Relaxed point defects in HoNdTeSiO4 (Pbcm)

Each is one defect in a periodic cell, named by the atoms that it adds and removes. Nearby atoms may have rearranged, and its site needn't be the most stable one. Unless it was free, the lattice is the bulk crystal's, which may come from another functional.

One O vacancy (Ho8Nd8O31Si8Te8, charge +2), relaxed in r2SCAN:
63
Lattice="6.3526 -7.0754 0 -6.3526 -7.0754 0 0 0 -10.8131" pbc="T T T"
Si 0.828 -12.532 -10.787
Si -0.71 -8.809 -10.805
O -1.677 -10.032 -10.353
O 1.737 -6.508 -10.36
O -1.646 -2.998 -10.375
O -0.281 -12.271 -9.491
O 0.276 -8.672 -9.486
O -0.245 -5.171 -9.506
O 0.295 -1.569 -9.52
Te -2.887 -7.458 -8.168
Ho -0.656 -10.404 -8.138
Te 3.604 -7.852 -8.098
Ho 0.72 -6.837 -8.113
Te -3.487 -4.511 -8.141
Te 2.695 -3.92 -8.12
Ho -0.627 -3.34 -8.123
Ho -5.886 -6.875 -8.033
O -0.316 -12.207 -6.699
O 0.267 -8.683 -6.744
O -0.272 -5.167 -6.724
O 0.26 -1.665 -6.707
O -1.702 -10.031 -5.876
O 1.708 -6.505 -5.865
O -4.743 -6.546 -5.801
O -1.708 -3.013 -5.813
Si 0.694 -12.35 -5.388
Si -0.723 -8.816 -5.426
Si 0.717 -5.295 -5.413
Si -0.733 -1.783 -5.392
Nd -3.918 -8.783 -5.326
Nd 3.883 -5.216 -5.314
Nd 2.447 -8.756 -5.243
Nd -2.452 -5.229 -5.221
O 1.674 -11.11 -5.009
O -1.685 -7.57 -5
O 4.694 -7.58 -4.982
O 1.662 -4.046 -4.961
O -0.301 -12.483 -4.081
O 0.264 -8.97 -4.11
O -0.266 -5.459 -4.095
O 0.273 -1.918 -4.091
Te -2.529 -10.162 -2.708
Ho -0.679 -7.354 -2.711
Ho 5.664 -7.319 -2.703
Te -3.841 -6.659 -2.674
Te 2.55 -6.634 -2.708
Ho 0.714 -3.805 -2.708
Te -2.53 -3.105 -2.697
Ho 0.671 -10.9 -2.625
O -0.267 -12.531 -1.296
O 0.284 -8.97 -1.301
O -0.235 -5.46 -1.318
O 0.281 -1.898 -1.315
O 1.685 -4.036 -0.452
O 1.662 -11.132 -0.405
O -1.668 -7.572 -0.444
O 4.671 -7.589 -0.436
Nd -2.417 -5.201 -0.204
Nd -3.911 -8.784 -0.134
Nd 2.46 -8.769 -0.138
Nd 3.953 -5.232 -0.091
Si 0.752 -5.294 -0.001
Si -0.711 -1.745 -0.003

One O vacancy (Ho8Nd8O31Si8Te8, charge +1, atomic moments summing to 0.6 μB), loosely relaxed in r2SCAN:
63
Lattice="6.3526 -7.0754 0 -6.3526 -7.0754 0 0 0 -10.8131" pbc="T T T"
Si 0.824 -12.528 -10.789
O -1.663 -10.063 -10.371
O 1.689 -6.536 -10.372
O -1.626 -2.986 -10.348
O -0.28 -12.272 -9.501
O 0.285 -8.685 -9.498
O -0.27 -5.16 -9.504
O 0.321 -1.548 -9.523
Te -2.723 -7.508 -8.173
Te 2.646 -11.165 -8.138
Ho -0.66 -10.391 -8.135
Te 3.697 -7.611 -8.097
Ho -5.752 -6.824 -8.053
Ho 0.689 -6.829 -8.115
Te 2.645 -4.01 -8.118
Ho -0.67 -3.3 -8.116
O -0.303 -12.218 -6.692
O 0.276 -8.689 -6.732
O -0.301 -5.156 -6.722
O 0.277 -1.635 -6.712
O -1.69 -10.056 -5.867
O 1.663 -6.527 -5.854
O -4.708 -6.534 -5.815
O -1.686 -3 -5.838
Si 0.696 -12.362 -5.38
Nd -3.898 -8.812 -5.368
Si -0.719 -8.831 -5.421
Si 0.694 -5.3 -5.412
Si -0.716 -1.771 -5.398
Nd 2.451 -8.795 -5.313
Nd -2.478 -5.26 -5.332
Nd 3.878 -5.259 -5.344
O 1.668 -11.13 -4.958
O -1.685 -7.588 -4.996
O 4.691 -7.595 -4.962
O 1.65 -4.059 -4.967
O -0.302 -12.514 -4.08
O 0.271 -8.978 -4.109
O -0.297 -5.456 -4.102
O 0.29 -1.917 -4.099
Te -2.535 -10.18 -2.714
Ho -0.694 -7.348 -2.708
Ho 5.662 -7.332 -2.701
Te -3.821 -6.648 -2.659
Te 2.538 -6.643 -2.71
Ho 0.698 -3.808 -2.706
Te -2.531 -3.114 -2.693
Ho 0.686 -10.906 -2.632
O -0.269 -12.551 -1.296
O 0.294 -8.98 -1.305
O -0.269 -5.458 -1.309
O 0.297 -1.908 -1.31
O 4.676 -7.605 -0.451
O 1.676 -4.058 -0.45
O 1.655 -11.143 -0.446
O -1.664 -7.594 -0.449
Nd -3.881 -8.829 -0.095
Nd 2.467 -8.821 -0.057
Nd 3.946 -5.274 -0.059
Nd -2.447 -5.238 -0.085
Si -0.702 -8.83 0
Si 0.727 -5.304 -0.001
Si -0.691 -1.741 0

One Te vacancy (Ho8Nd8O32Si8Te7, charge +2), loosely relaxed in r2SCAN:
63
Lattice="6.3526 -7.0754 0 -6.3526 -7.0754 0 0 0 -10.8131" pbc="T T T"
Si -0.706 -8.851 -10.81
Si -0.735 -1.812 -10.812
Si 0.732 -12.342 -10.741
O 1.68 -6.542 -10.373
O -1.716 -10.04 -10.332
O -4.72 -6.554 -10.334
O -1.73 -3.024 -10.314
O 0.285 -8.721 -9.495
O -0.272 -5.143 -9.525
O 0.286 -1.668 -9.517
O -0.266 -12.179 -9.439
Ho -0.824 -10.31 -8.119
Te 3.704 -7.754 -8.114
Te -2.619 -7.14 -8.118
Ho -5.778 -6.894 -8.117
Ho 0.7 -6.837 -8.116
Te 2.569 -3.996 -8.118
Ho -0.579 -3.306 -8.119
O -0.264 -12.178 -6.797
O 0.286 -8.721 -6.74
O -0.272 -5.144 -6.709
O 0.289 -1.67 -6.72
O -1.715 -10.043 -5.904
O -4.722 -6.557 -5.901
O 1.68 -6.542 -5.861
O -1.726 -3.026 -5.923
Si 0.734 -12.341 -5.495
Si -0.704 -8.854 -5.426
Nd -3.895 -8.827 -5.4
Si 0.723 -5.307 -5.409
Nd 3.895 -5.277 -5.383
Si -0.732 -1.813 -5.425
O 1.779 -11.119 -5.256
Nd 2.469 -8.77 -5.291
Nd -2.434 -5.31 -5.325
O 4.716 -7.61 -4.969
O 1.693 -4.079 -4.962
O -1.648 -7.616 -4.95
O -0.24 -12.444 -4.164
O 0.288 -9.056 -4.121
O -0.276 -5.466 -4.102
O 0.263 -1.976 -4.117
Ho 0.66 -10.883 -2.708
Te -2.543 -10.166 -2.71
Ho -0.694 -7.374 -2.712
Ho 5.685 -7.371 -2.712
Te -3.849 -6.615 -2.713
Te 2.559 -6.634 -2.712
Ho 0.72 -3.827 -2.711
Te -2.572 -3.129 -2.712
O -0.242 -12.447 -1.258
O 0.286 -9.052 -1.302
O -0.276 -5.468 -1.319
O 0.261 -1.975 -1.306
O -1.649 -7.613 -0.472
O 4.713 -7.608 -0.453
O 1.692 -4.079 -0.459
O 1.774 -11.118 -0.174
Nd 2.467 -8.769 -0.134
Nd -2.435 -5.307 -0.097
Nd -3.897 -8.825 -0.019
Si 0.723 -5.307 -0.013
Nd 3.894 -5.274 -0.045

One Te vacancy (Ho8Nd8O32Si8Te7, charge -2), relaxed in r2SCAN:
63
Lattice="6.3526 -7.0754 0 -6.3526 -7.0754 0 0 0 -10.8131" pbc="T T T"
Si 0.691 -12.351 -10.764
Si -0.702 -8.812 -10.811
Si -0.72 -1.797 -10.809
O -1.644 -10.066 -10.385
O 1.718 -6.542 -10.423
O -4.763 -6.561 -10.347
O -1.712 -2.998 -10.335
Nd -2.596 -5.246 -10.101
O -0.364 -12.252 -9.5
O 0.316 -8.678 -9.515
O -0.185 -5.174 -9.513
O 0.319 -1.65 -9.549
Ho -0.641 -10.364 -8.121
Te 3.699 -7.786 -8.116
Te -2.637 -7.703 -8.115
Ho -5.676 -6.812 -8.118
Ho 0.785 -6.8 -8.119
Te 2.651 -4.112 -8.12
Ho -0.579 -3.329 -8.117
O -0.359 -12.247 -6.74
O 0.319 -8.681 -6.723
O -0.182 -5.172 -6.728
O 0.325 -1.658 -6.686
Nd -2.597 -5.25 -6.137
O -1.644 -10.066 -5.853
O -4.766 -6.563 -5.887
O -1.709 -2.998 -5.895
O 1.716 -6.545 -5.811
Si 0.695 -12.347 -5.474
Si -0.699 -8.814 -5.425
Si 0.728 -5.321 -5.377
Nd 3.896 -5.262 -5.385
Si -0.716 -1.799 -5.426
Nd -3.899 -8.766 -5.304
Nd 2.482 -8.798 -5.308
O 1.683 -11.096 -5.188
O -1.662 -7.568 -5.028
O 4.734 -7.589 -4.982
O 1.685 -4.064 -4.964
O -0.26 -12.454 -4.131
O 0.277 -8.977 -4.102
O -0.231 -5.481 -4.07
O 0.239 -1.982 -4.093
Ho 0.704 -10.854 -2.704
Te -2.529 -10.153 -2.711
Ho 5.693 -7.356 -2.712
Ho -0.824 -7.243 -2.712
Te -3.892 -6.67 -2.709
Te 2.615 -6.613 -2.713
Ho 0.686 -3.846 -2.713
Te -2.617 -3.078 -2.708
O -0.227 -5.483 -1.357
O -0.264 -12.459 -1.294
O 0.275 -8.97 -1.322
O 0.237 -1.981 -1.328
O 1.686 -4.064 -0.458
O -1.668 -7.566 -0.392
O 4.725 -7.591 -0.439
O 1.67 -11.094 -0.243
Nd -3.901 -8.764 -0.114
Nd 2.477 -8.797 -0.107
Si 0.727 -5.322 -0.049
Nd 3.891 -5.265 -0.041

One Te vacancy (Ho8Nd8O32Si8Te7, charge +1, atomic moments summing to 0.4 μB), loosely relaxed in r2SCAN:
63
Lattice="6.3526 -7.0754 0 -6.3526 -7.0754 0 0 0 -10.8131" pbc="T T T"
Nd -2.45 -5.304 -10.772
Si 0.732 -12.337 -10.739
O -1.697 -10.059 -10.359
O 1.673 -6.544 -10.383
O -1.712 -3.003 -10.357
O -4.7 -6.529 -10.298
O 0.299 -8.728 -9.504
O -0.276 -5.154 -9.517
O 0.284 -1.651 -9.517
O -0.278 -12.187 -9.447
Ho -0.826 -10.297 -8.117
Te 3.7 -7.75 -8.115
Te -2.591 -7.402 -8.119
Ho -5.754 -6.887 -8.119
Ho 0.712 -6.827 -8.118
Te 2.574 -4.043 -8.118
Ho -0.715 -3.309 -8.117
O -0.273 -12.185 -6.791
O 0.301 -8.728 -6.73
O -0.274 -5.155 -6.72
O 0.287 -1.652 -6.719
O -1.696 -10.059 -5.877
O -4.702 -6.532 -5.937
O 1.673 -6.545 -5.854
O -1.71 -3.002 -5.877
Si 0.734 -12.337 -5.497
Nd -2.45 -5.301 -5.474
Si -0.697 -8.855 -5.419
Nd -3.888 -8.831 -5.39
Si 0.712 -5.308 -5.411
Nd 3.893 -5.277 -5.389
Si -0.716 -1.79 -5.416
Nd 2.478 -8.786 -5.3
O 1.756 -11.11 -5.208
O -1.646 -7.613 -4.962
O 4.722 -7.591 -4.966
O 1.68 -4.076 -4.969
O -0.234 -12.457 -4.163
O 0.289 -9.042 -4.109
O -0.292 -5.459 -4.113
O 0.277 -1.952 -4.108
Ho 0.694 -10.882 -2.711
Te -2.548 -10.164 -2.713
Ho -0.729 -7.344 -2.711
Ho 5.699 -7.349 -2.711
Te -3.835 -6.607 -2.707
Te 2.554 -6.631 -2.712
Ho 0.699 -3.824 -2.713
Te -2.574 -3.106 -2.712
O -0.234 -12.457 -1.26
O 0.289 -9.04 -1.312
O -0.291 -5.46 -1.312
O 0.276 -1.953 -1.313
O -1.646 -7.613 -0.458
O 4.72 -7.591 -0.455
O 1.679 -4.075 -0.455
O 1.753 -11.108 -0.215
Nd 2.475 -8.782 -0.117
Si -0.698 -8.854 -0.003
Nd -3.889 -8.827 -0.023
Si 0.712 -5.308 -0.013
Nd 3.892 -5.278 -0.044
Si -0.719 -1.79 -0.007

One Te vacancy (Ho8Nd8O32Si8Te7, charge -1, atomic moments summing to 0.6 μB), relaxed in r2SCAN:
63
Lattice="6.3526 -7.0754 0 -6.3526 -7.0754 0 0 0 -10.8131" pbc="T T T"
Si 0.7 -12.365 -10.786
Si -0.716 -1.781 -10.812
Nd -2.49 -5.297 -10.508
O -1.657 -10.071 -10.38
O 1.693 -6.54 -10.398
O -4.708 -6.533 -10.331
O -1.693 -3 -10.341
O -0.329 -12.251 -9.504
O 0.305 -8.682 -9.52
O -0.225 -5.158 -9.505
O 0.299 -1.626 -9.528
Ho -0.649 -10.351 -8.12
Te 3.733 -7.701 -8.119
Te -2.574 -7.513 -8.113
Ho -5.682 -6.814 -8.119
Ho 0.753 -6.801 -8.119
Te 2.608 -4.038 -8.112
Ho -0.698 -3.316 -8.12
O -0.327 -12.243 -6.74
O 0.311 -8.686 -6.715
O -0.235 -5.159 -6.732
O 0.3 -1.632 -6.711
O -1.655 -10.071 -5.856
O -4.713 -6.536 -5.904
O -1.694 -3.002 -5.891
O 1.689 -6.54 -5.84
Nd -2.493 -5.303 -5.702
Si 0.7 -12.361 -5.456
Nd -3.891 -8.821 -5.386
Si -0.697 -8.836 -5.415
Nd 2.474 -8.835 -5.376
Si 0.717 -5.309 -5.401
Nd 3.887 -5.281 -5.407
Si -0.715 -1.783 -5.427
O 1.686 -11.125 -5.1
O -1.66 -7.597 -4.983
O 4.709 -7.597 -4.979
O 1.673 -4.065 -4.966
O -0.27 -12.496 -4.128
O 0.287 -9.001 -4.103
O -0.296 -5.453 -4.117
O 0.262 -1.955 -4.109
Ho 0.711 -10.87 -2.709
Te -2.547 -10.15 -2.712
Ho 5.675 -7.352 -2.712
Ho -0.77 -7.298 -2.71
Te -3.842 -6.633 -2.71
Te 2.559 -6.617 -2.715
Ho 0.679 -3.821 -2.713
Te -2.585 -3.067 -2.713
O -0.268 -12.501 -1.302
O 0.285 -8.993 -1.319
O -0.291 -5.455 -1.308
O 0.266 -1.955 -1.314
O 1.68 -4.066 -0.458
O -1.667 -7.595 -0.433
O 4.705 -7.599 -0.448
O 1.678 -11.122 -0.333
Nd -3.887 -8.818 -0.03
Si -0.701 -8.833 -0.007
Nd 2.471 -8.833 -0.032
Si 0.722 -5.31 -0.025
Nd 3.887 -5.288 -0.024

One Nd vacancy (Ho8Nd7O32Si8Te8, charge -3), loosely relaxed in r2SCAN:
63
Lattice="6.3526 -7.0754 0 -6.3526 -7.0754 0 0 0 -10.8131" pbc="T T T"
Nd 2.556 -9.03 -10.758
Si -0.653 -1.748 -10.8
O -1.627 -10.09 -10.375
O -4.852 -6.604 -10.351
O 1.671 -6.554 -10.393
O -1.624 -2.94 -10.325
O -0.334 -12.211 -9.503
O 0.319 -8.703 -9.51
O 0.345 -1.641 -9.488
O -0.177 -5.125 -9.444
Ho -5.644 -6.807 -8.164
Ho 0.708 -6.777 -8.166
Ho -0.746 -3.322 -8.228
Te 2.501 -11.05 -8.095
Ho -0.696 -10.332 -8.117
Te -2.561 -7.549 -8.075
Te 3.813 -7.518 -8.112
Te 2.599 -4.003 -8.092
O -0.313 -12.218 -6.71
O 0.273 -8.659 -6.702
O -0.296 -5.162 -6.714
O 0.304 -1.636 -6.728
O -4.706 -6.53 -5.88
O 1.666 -6.54 -5.856
O -1.674 -3.018 -5.879
O -1.65 -10.074 -5.816
Si 0.684 -12.382 -5.41
Nd 2.466 -8.862 -5.418
Nd -3.887 -8.827 -5.379
Si -0.703 -8.822 -5.385
Nd -2.479 -5.305 -5.409
Si 0.7 -5.307 -5.412
Nd 3.875 -5.305 -5.409
Si -0.702 -1.791 -5.438
O 4.705 -7.613 -5.008
O 1.665 -4.073 -4.973
O 1.645 -11.157 -4.942
O -1.676 -7.595 -4.946
O -0.314 -12.545 -4.111
O 0.3 -8.977 -4.093
O -0.296 -5.453 -4.112
O 0.271 -1.954 -4.119
Ho 0.711 -10.88 -2.658
Te -2.547 -10.166 -2.712
Ho 5.653 -7.354 -2.707
Te -3.853 -6.634 -2.723
Te 2.598 -6.603 -2.734
Ho 0.709 -3.838 -2.658
Te -2.553 -3.058 -2.745
Ho -0.749 -7.291 -2.593
O -0.178 -5.488 -1.379
O -0.331 -12.552 -1.319
O 0.344 -8.973 -1.334
O 0.318 -1.91 -1.313
O 1.501 -11.083 -0.468
O -1.624 -7.672 -0.494
O 4.726 -7.597 -0.445
O 1.669 -4.058 -0.428
Nd -3.796 -8.654 -0.076
Si 0.681 -12.382 -0.004
Si -0.653 -8.865 -0.023
Si 0.678 -5.307 -0.006
Nd 3.848 -5.309 -0.02

One Ho vacancy (Ho7Nd8O32Si8Te8, charge -3), loosely relaxed in r2SCAN:
63
Lattice="6.3526 -7.0754 0 -6.3526 -7.0754 0 0 0 -10.8131" pbc="T T T"
Si 0.709 -12.403 -10.785
Nd 2.465 -8.869 -10.778
Nd -2.508 -5.337 -10.785
Nd 3.924 -5.305 -10.804
Nd -3.939 -8.804 -10.682
O -4.64 -6.549 -10.496
O -1.758 -3.021 -10.45
O -1.745 -10.012 -10.386
O 1.64 -6.542 -10.369
O -0.349 -12.079 -9.609
O 0.302 -1.852 -9.599
O 0.313 -8.734 -9.536
O -0.28 -5.108 -9.515
Te 2.567 -11.029 -8.114
Ho -0.634 -10.424 -8.114
Te 3.8 -7.512 -8.113
Te -2.434 -7.445 -8.113
Ho 0.668 -6.812 -8.114
Te 2.587 -3.997 -8.115
Ho -0.701 -3.197 -8.114
O 0.315 -8.732 -6.691
O -0.28 -5.108 -6.713
O -0.347 -12.08 -6.618
O 0.302 -1.85 -6.629
O 1.64 -6.541 -5.859
O -1.745 -10.01 -5.845
O -1.757 -3.021 -5.777
O -4.639 -6.55 -5.73
Nd -3.94 -8.808 -5.537
Si 0.709 -12.405 -5.441
Nd 2.464 -8.872 -5.441
Si -0.713 -8.841 -5.406
Nd -2.508 -5.335 -5.449
Si 0.704 -5.289 -5.411
Nd 3.923 -5.302 -5.432
Si -0.72 -1.829 -5.374
O 1.667 -11.155 -4.958
O -1.609 -7.564 -4.959
O 4.711 -7.62 -4.969
O 1.69 -4.074 -4.968
O -0.266 -12.564 -4.087
O 0.279 -9.019 -4.098
O -0.28 -5.43 -4.097
O 0.271 -1.949 -4.056
Ho 0.722 -10.921 -2.707
Te -2.561 -10.105 -2.712
Ho -0.701 -7.338 -2.708
Ho 5.665 -7.346 -2.708
Te -3.754 -6.59 -2.707
Te 2.559 -6.597 -2.706
Ho 0.751 -3.801 -2.708
Te -2.589 -3.032 -2.708
O 0.271 -1.951 -1.359
O -0.267 -12.563 -1.326
O 0.28 -9.019 -1.317
O -0.28 -5.429 -1.318
O 1.667 -11.154 -0.457
O -1.609 -7.564 -0.456
O 4.712 -7.621 -0.446
O 1.691 -4.075 -0.448
Si -0.713 -8.842 -0.01
Si 0.706 -5.288 -0.004
Si -0.72 -1.83 -0.041

One Ho vacancy (Ho7Nd8O32Si8Te8, charge -2, atomic moments summing to 0.6 μB), relaxed in r2SCAN:
63
Lattice="6.3526 -7.0754 0 -6.3526 -7.0754 0 0 0 -10.8131" pbc="T T T"
Si 0.712 -12.39 -10.792
Nd -3.948 -8.772 -10.721
O -4.628 -6.523 -10.5
O -1.762 -3.014 -10.467
O -1.767 -9.992 -10.385
O 1.656 -6.543 -10.387
O -0.35 -12.075 -9.614
O 0.313 -1.86 -9.597
O 0.301 -8.736 -9.533
O -0.27 -5.12 -9.517
Te 2.65 -11.049 -8.116
Ho -0.637 -10.447 -8.114
Te 3.658 -7.726 -8.111
Te -2.535 -7.394 -8.112
Ho 0.64 -6.848 -8.114
Te 2.669 -4.103 -8.116
Ho -0.634 -3.238 -8.114
O 0.303 -8.735 -6.695
O -0.27 -5.121 -6.712
O -0.348 -12.077 -6.614
O 0.316 -1.86 -6.63
O -1.766 -9.992 -5.845
O 1.656 -6.543 -5.841
O -1.76 -3.014 -5.761
O -4.626 -6.523 -5.726
Nd -3.946 -8.775 -5.5
Si 0.712 -12.391 -5.435
Si -0.723 -8.832 -5.409
Nd -2.493 -5.298 -5.386
Si 0.715 -5.292 -5.407
Nd 3.932 -5.254 -5.351
Si -0.718 -1.823 -5.381
Nd 2.455 -8.828 -5.344
O -1.614 -7.553 -4.957
O 4.718 -7.606 -4.979
O 1.693 -4.07 -4.961
O 1.664 -11.136 -4.948
O -0.262 -12.555 -4.081
O 0.264 -9.014 -4.094
O -0.273 -5.431 -4.092
O 0.272 -1.94 -4.057
Ho 0.712 -10.922 -2.707
Te -2.549 -10.154 -2.711
Ho -0.706 -7.338 -2.708
Ho 5.683 -7.348 -2.707
Te -3.763 -6.632 -2.706
Te 2.551 -6.646 -2.707
Ho 0.74 -3.795 -2.708
Te -2.567 -3.083 -2.707
O 0.271 -1.941 -1.357
O -0.263 -12.554 -1.333
O 0.264 -9.014 -1.321
O -0.272 -5.43 -1.323
O 1.664 -11.137 -0.468
O -1.614 -7.552 -0.458
O 1.694 -4.07 -0.454
O 4.717 -7.606 -0.435
Nd 2.454 -8.827 -0.066
Nd 3.931 -5.254 -0.066
Si -0.724 -8.833 -0.007
Nd -2.494 -5.299 -0.034
Si 0.715 -5.291 -0.008
Si -0.72 -1.823 -0.034

One Si vacancy (Ho8Nd8O32Si7Te8, charge -4), loosely relaxed in r2SCAN:
63
Lattice="6.3526 -7.0754 0 -6.3526 -7.0754 0 0 0 -10.8131" pbc="T T T"
Nd -3.87 -8.826 -10.753
Si -0.703 -8.811 -10.789
Nd -2.776 -5.305 -10.806
O -1.665 -10.043 -10.367
O 1.608 -6.546 -10.359
O -1.675 -3.016 -10.387
O -4.482 -6.73 -10.236
O 0.308 -8.696 -9.499
O -0.303 -5.129 -9.488
O 0.26 -1.656 -9.518
O -0.566 -12.242 -9.27
Ho -5.654 -6.645 -8.436
Te 2.527 -11.07 -8.111
Ho -0.687 -10.42 -8.143
Te 3.727 -7.591 -8.084
Ho 0.689 -6.811 -8.137
Te 2.53 -3.957 -8.094
Ho -0.714 -3.259 -8.136
Te -2.42 -7.546 -8.02
O 0.29 -1.596 -6.756
O -0.267 -12.192 -6.673
O 0.34 -8.713 -6.652
O -0.278 -5.135 -6.706
O 1.677 -6.533 -5.862
O -1.644 -2.994 -5.894
O -1.665 -10.085 -5.818
O -4.62 -6.531 -5.836
Nd -3.892 -8.832 -5.47
Si 0.751 -12.382 -5.409
Si -0.686 -8.864 -5.373
Nd -2.465 -5.304 -5.415
Si 0.717 -5.307 -5.408
Nd 3.931 -5.304 -5.412
Si -0.686 -1.747 -5.444
Nd 2.46 -8.859 -5.34
O 1.732 -11.159 -4.982
O 4.686 -7.603 -4.999
O 1.676 -4.079 -4.955
O -1.645 -7.617 -4.923
O 0.339 -1.897 -4.165
O -0.268 -12.574 -4.146
O 0.289 -9.014 -4.061
O -0.279 -5.479 -4.111
Te -2.413 -3.073 -2.802
Te -2.628 -10.095 -2.734
Ho -0.712 -7.355 -2.679
Ho 5.659 -7.268 -2.674
Te 2.529 -6.653 -2.719
Te -3.83 -6.626 -2.707
Ho 0.691 -3.803 -2.681
Ho 0.701 -11.042 -2.381
O -0.564 -12.521 -1.55
O 0.261 -8.957 -1.297
O -0.305 -5.481 -1.327
O 0.309 -1.917 -1.319
O 1.874 -10.96 -0.581
O 1.607 -4.065 -0.458
O -1.676 -7.597 -0.43
O 4.687 -7.646 -0.449
Nd 2.48 -8.861 -0.054
Si 0.663 -5.306 -0.002
Nd 4.143 -5.307 -0.005
Si -0.701 -1.801 -0.028

One interstitial O atom (Ho8Nd8O33Si8Te8, charge -2), loosely relaxed in r2SCAN:
65
Lattice="6.3526 -7.0754 0 -6.3526 -7.0754 0 0 0 -10.8131" pbc="T T T"
Nd -3.898 -8.975 -10.787
Nd 2.471 -8.878 -10.783
Si 0.655 -5.494 -10.786
Si -0.699 -8.555 -10.717
Nd -2.382 -5.494 -10.74
O -4.691 -6.559 -10.383
O -1.722 -2.978 -10.388
O -1.628 -9.921 -10.291
O 1.908 -6.5 -10.327
O -0.42 -6.916 -10.214
O -0.283 -12.229 -9.525
O -0.1 -4.81 -9.461
O 0.272 -1.611 -9.505
O 0.462 -8.927 -9.444
Ho -0.668 -10.344 -8.163
Ho 0.664 -6.832 -8.218
Te 2.593 -11.114 -8.101
Te -2.59 -7.563 -8.08
Te 3.829 -7.56 -8.071
Ho -5.667 -6.8 -8.114
Te 2.603 -3.995 -8.097
Ho -0.696 -3.236 -8.109
O -0.295 -12.229 -6.72
O 0.301 -8.667 -6.699
O -0.297 -5.179 -6.715
O 0.32 -1.612 -6.689
O -4.701 -6.527 -5.861
O -1.657 -10.076 -5.838
O 1.694 -6.539 -5.828
O -1.648 -3.002 -5.828
Si 0.696 -12.362 -5.408
Nd -3.883 -8.845 -5.377
Si -0.699 -8.84 -5.412
Nd 2.476 -8.813 -5.385
Nd -2.47 -5.288 -5.405
Si 0.702 -5.324 -5.419
Nd 3.88 -5.292 -5.396
Si -0.683 -1.772 -5.388
O 1.645 -11.11 -4.992
O -1.683 -7.618 -4.967
O 1.645 -4.07 -4.979
O 4.727 -7.599 -4.946
O -0.304 -12.504 -4.106
O 0.279 -8.987 -4.092
O -0.296 -5.483 -4.115
O 0.307 -1.933 -4.083
Te -3.863 -6.543 -2.771
Ho 0.679 -10.834 -2.665
Te -2.544 -10.241 -2.74
Ho -0.796 -7.381 -2.706
Ho 5.665 -7.353 -2.698
Te 2.562 -6.655 -2.731
Ho 0.707 -3.882 -2.657
Te -2.555 -3.083 -2.725
O -0.316 -5.471 -1.364
O -0.287 -12.528 -1.319
O 0.275 -8.854 -1.259
O 0.292 -1.968 -1.297
O -2.019 -7.818 -0.76
O 1.658 -11.146 -0.475
O 4.725 -7.588 -0.462
O 1.658 -4.215 -0.527
Si 0.72 -12.385 -0.017
Nd 3.884 -5.266 -0.04
Si -0.717 -1.779 -0.005

One interstitial Te atom (Ho8Nd8O32Si8Te9, charge -2), loosely relaxed in r2SCAN:
65
Lattice="6.3526 -7.0754 0 -6.3526 -7.0754 0 0 0 -10.8131" pbc="T T T"
Nd 2.436 -8.8 -10.751
O 1.709 -6.544 -10.455
O -1.658 -10.088 -10.441
O -4.624 -6.479 -10.367
O -1.719 -2.968 -10.407
O -0.084 -4.934 -9.598
O 0.296 -1.604 -9.587
O -0.29 -12.235 -9.548
O 0.168 -8.559 -9.511
Te 2.21 -10.616 -8.106
Ho -0.73 -10.378 -8.112
Te -3.254 -8.711 -8.113
Te 3.972 -7.633 -8.112
Ho -5.562 -6.791 -8.115
Ho 0.714 -6.786 -8.111
Te -2.194 -6.067 -8.114
Te 2.704 -4.616 -8.111
Ho -0.741 -3.274 -8.11
O -0.288 -12.24 -6.674
O 0.171 -8.558 -6.713
O -0.085 -4.937 -6.625
O 0.3 -1.604 -6.639
O -4.623 -6.484 -5.856
O -1.659 -10.085 -5.789
O 1.706 -6.55 -5.765
O -1.717 -2.964 -5.823
Nd 2.437 -8.8 -5.461
Si 0.732 -12.362 -5.399
Si -0.755 -8.794 -5.402
Si -0.725 -1.758 -5.39
Si 0.812 -5.266 -5.346
Nd 3.943 -5.289 -5.347
Nd -2.416 -5.168 -5.31
Nd -3.92 -8.757 -5.217
O -1.722 -7.563 -4.955
O 1.65 -11.106 -4.922
O 4.694 -7.592 -4.914
O 1.777 -4.05 -4.859
O -0.244 -12.548 -4.079
O 0.271 -8.934 -4.109
O -0.235 -5.439 -4.072
O 0.251 -1.947 -4.065
Ho 0.705 -10.841 -2.706
Te -2.467 -10.152 -2.707
Ho -0.685 -7.32 -2.705
Ho 5.622 -7.347 -2.705
Te -3.817 -6.593 -2.706
Te 2.571 -6.595 -2.703
Ho 0.746 -3.813 -2.706
Te -2.579 -3.019 -2.707
O -0.246 -12.545 -1.329
O 0.272 -8.933 -1.302
O -0.233 -5.44 -1.338
O 0.245 -1.947 -1.349
O 1.778 -4.049 -0.553
O 1.647 -11.1 -0.488
O -1.723 -7.563 -0.455
O 4.69 -7.591 -0.494
Nd -3.924 -8.751 -0.204
Si 0.812 -5.263 -0.064
Nd 3.941 -5.293 -0.063
Nd -2.418 -5.172 -0.11
Si 0.731 -12.357 -0.01
Si -0.756 -8.795 -0.01
Si -0.729 -1.759 -0.022
